Relaxed crystal structures

AgZn2InSe4 (I-42m), relaxed in r2SCAN:
{"group": "I-42m", "cell": {"a": 5.864, "c": 11.747}, "sites": [["Ag", "2a", 0, 0, 0], ["Zn", "4d", 0, 0.5, 0.25], ["In", "2b", 0, 0, 0.5], ["Se", "8i", 0.2521, 0.2521, 0.1353]]}

ZnInAsTe (Pmn21), relaxed in r2SCAN:
{"group": "Pmn2_1", "cell": {"a": 4.319, "b": 8.647, "c": 6.116}, "sites": [["In", "2a", 0, 0.1108, 0], ["Zn", "2a", 0, 0.6354, 0.9692], ["As", "2a", 0, 0.8667, 0.744], ["Te", "2a", 0, 0.3799, 0.7236]]}
